Relaxed crystal structures

La2In3N5 (P63/mmc), relaxed in r2SCAN:
{"group": "P6_3/mmc", "cell": {"a": 4.09, "c": 24.374}, "sites": [["La", "4f", "1/3", "2/3", 0.0588], ["In", "2c", "1/3", "2/3", 0.25], ["In", "4f", "1/3", "2/3", 0.6576], ["N", "2d", "1/3", "2/3", 0.75], ["N", "4f", "1/3", "2/3", 0.1601], ["N", "4f", "1/3", "2/3", 0.5559]]}

La2In3N5 (Cmc21), relaxed in r2SCAN:
{"group": "Cmc2_1", "cell": {"a": 3.607, "b": 33.108, "c": 5.688}, "sites": [["La", "4a", 0, 0.1642, 0.939], ["La", "4a", 0, 0.7235, 0.4319], ["In", "4a", 0, 0.0319, 0.4262], ["In", "4a", 0, 0.5608, 0.9296], ["In", "4a", 0, 0.6239, 0.4211], ["N", "4a", 0, 0.0298, 0.0448], ["N", "4a", 0, 0.5626, 0.5463], ["N", "4a", 0, 0.6218, 0.0434], ["N", "4a", 0, 0.164, 0.4907], ["N", "4a", 0, 0.7263, 0.0005]]}

La2In3N5 (Cmc21), relaxed in r2SCAN:
{"group": "Cmc2_1", "cell": {"a": 3.643, "b": 33.25, "c": 5.617}, "sites": [["La", "4a", 0, 0.5703, 0.891], ["La", "4a", 0, 0.1334, 0.4193], ["In", "4a", 0, 0.0327, 0.3675], ["In", "4a", 0, 0.6713, 0.9446], ["In", "4a", 0, 0.7365, 0.4393], ["N", "4a", 0, 0.0277, -0.0192], ["N", "4a", 0, 0.5728, 0.4274], ["N", "4a", 0, 0.1314, 0.8821], ["N", "4a", 0, 0.6756, 0.3293], ["N", "4a", 0, 0.7326, 0.8259]]}

La2In3N5 (Cmc21), relaxed in r2SCAN:
{"group": "Cmc2_1", "cell": {"a": 19.825, "b": 6.237, "c": 5.721}, "sites": [["La", "8b", 0.1908, 0.3035, 0.97], ["In", "4a", 0, 0.3233, -0.028], ["In", "8b", 0.0891, 0.8243, -0.0253], ["N", "4a", 0, 0.3462, 0.3523], ["N", "8b", 0.0872, 0.8481, 0.3521], ["N", "8b", 0.19, 0.314, 0.4057]]}

La2In3N5 (P21), relaxed in r2SCAN:
{"group": "P2_1", "cell": {"a": 10.047, "b": 5.817, "c": 6.455, "beta": 108.98}, "sites": [["La", "2a", 0.6878, -0.0062, 0.9379], ["La", "2a", 0.8967, 0, 0.5471], ["In", "2a", 0.1063, 0.0086, 0.1275], ["In", "2a", 0.3027, 0.0068, 0.7189], ["In", "2a", 0.4906, 0.0009, 0.3348], ["N", "2a", 0.6995, 0.4216, 0.9457], ["N", "2a", 0.8916, 0.425, 0.5402], ["N", "2a", 0.0898, 0.3809, 0.0955], ["N", "2a", 0.3207, 0.3781, 0.7163], ["N", "2a", 0.517, 0.3719, 0.3553]]}

La2In3N5 (R-3m), relaxed in r2SCAN:
{"group": "R-3m", "cell": {"a": 3.526, "c": 41.305}, "sites": [["La", "6c", 0, 0, 0.401], ["In", "3a", 0, 0, 0], ["In", "6c", 0, 0, 0.8019], ["N", "6c", 0, 0, 0.6981], ["N", "6c", 0, 0, 0.1039], ["N", "3b", 0, 0, 0.5]]}

La2In3N5 (Pmn21), relaxed in r2SCAN:
{"group": "Pmn2_1", "cell": {"a": 3.605, "b": 66.061, "c": 5.687}, "sites": [["La", "2a", 0, 0.2906, 0.939], ["La", "2a", 0, 0.6801, 0.9287], ["La", "2a", 0, 0.347, 0.9326], ["La", "2a", 0, 0.6248, 0.9288], ["La", "2a", 0, 0.4027, 0.9307], ["La", "2a", 0, 0.5693, 0.9297], ["La", "2a", 0, 0.4583, 0.9303], ["La", "2a", 0, 0.5138, 0.9301], ["In", "2a", 0, 0.0076, 0.926], ["In", "2a", 0, 0.0387, 0.4259], ["In", "2a", 0, 0.9462, 0.4259], ["In", "2a", 0, 0.9151, 0.9259], ["In", "2a", 0, 0.1001, 0.9258], ["In", "2a", 0, 0.1312, 0.4257], ["In", "2a", 0, 0.8537, 0.4257], ["In", "2a", 0, 0.8225, 0.9254], ["In", "2a", 0, 0.1924, 0.9258], ["In", "2a", 0, 0.224, 0.425], ["In", "2a", 0, 0.7612, 0.4289], ["In", "2a", 0, 0.7298, 0.9198], ["N", "2a", 0, 0.0075, 0.5441], ["N", "2a", 0, 0.0387, 0.0441], ["N", "2a", 0, 0.9462, 0.0441], ["N", "2a", 0, 0.915, 0.544], ["N", "2a", 0, 0.1001, 0.5439], ["N", "2a", 0, 0.1312, 0.0439], ["N", "2a", 0, 0.8536, 0.0437], ["N", "2a", 0, 0.8227, 0.5438], ["N", "2a", 0, 0.1928, 0.5436], ["N", "2a", 0, 0.2234, 0.0439], ["N", "2a", 0, 0.7605, 0.0453], ["N", "2a", 0, 0.7307, 0.5425], ["N", "2a", 0, 0.2905, 0.4882], ["N", "2a", 0, 0.6788, 0.5063], ["N", "2a", 0, 0.3463, 0.491], ["N", "2a", 0, 0.6242, 0.5004], ["N", "2a", 0, 0.4024, 0.4956], ["N", "2a", 0, 0.569, 0.4986], ["N", "2a", 0, 0.4581, 0.497], ["N", "2a", 0, 0.5136, 0.4978]]}

La2In3N5 (Cm), relaxed in r2SCAN:
{"group": "Cm", "cell": {"a": 17.79, "b": 3.632, "c": 5.711, "beta": 109.06}, "sites": [["La", "2a", 0.818, 0, 0.248], ["La", "2a", 0.4184, 0, 0.861], ["In", "2a", 0.0078, 0, 0.4259], ["In", "2a", 0.1237, 0, 0.0589], ["In", "2a", 0.691, 0, 0.6244], ["N", "2a", 0.0049, 0, 0.0511], ["N", "2a", 0.1267, 0, 0.6788], ["N", "2a", 0.6854, 0, 0.2358], ["N", "2a", 0.8149, 0, 0.8394], ["N", "2a", 0.4225, 0, 0.4072]]}

La2In3N5 (Pmn21), relaxed in r2SCAN:
{"group": "Pmn2_1", "cell": {"a": 3.606, "b": 33.06, "c": 5.688}, "sites": [["La", "2a", 0, 0.0272, 0.0095], ["La", "2a", 0, 0.1379, 0.0099], ["La", "2a", 0, 0.8034, 1], ["La", "2a", 0, 0.916, 1.0068], ["In", "2a", 0, 0.2374, 0.0192], ["In", "2a", 0, 0.3002, 0.5103], ["In", "2a", 0, 0.4224, 0.0143], ["In", "2a", 0, 0.4851, 0.5143], ["In", "2a", 0, 0.6072, 0.0138], ["In", "2a", 0, 0.6703, 0.5143], ["N", "2a", 0, 0.0257, 0.4405], ["N", "2a", 0, 0.1354, 0.4337], ["N", "2a", 0, 0.2392, 0.3965], ["N", "2a", 0, 0.2989, 0.8939], ["N", "2a", 0, 0.423, 0.396], ["N", "2a", 0, 0.4846, 0.8962], ["N", "2a", 0, 0.6081, 0.396], ["N", "2a", 0, 0.669, 0.8954], ["N", "2a", 0, 0.8031, 0.4503], ["N", "2a", 0, 0.9143, 0.4468]]}
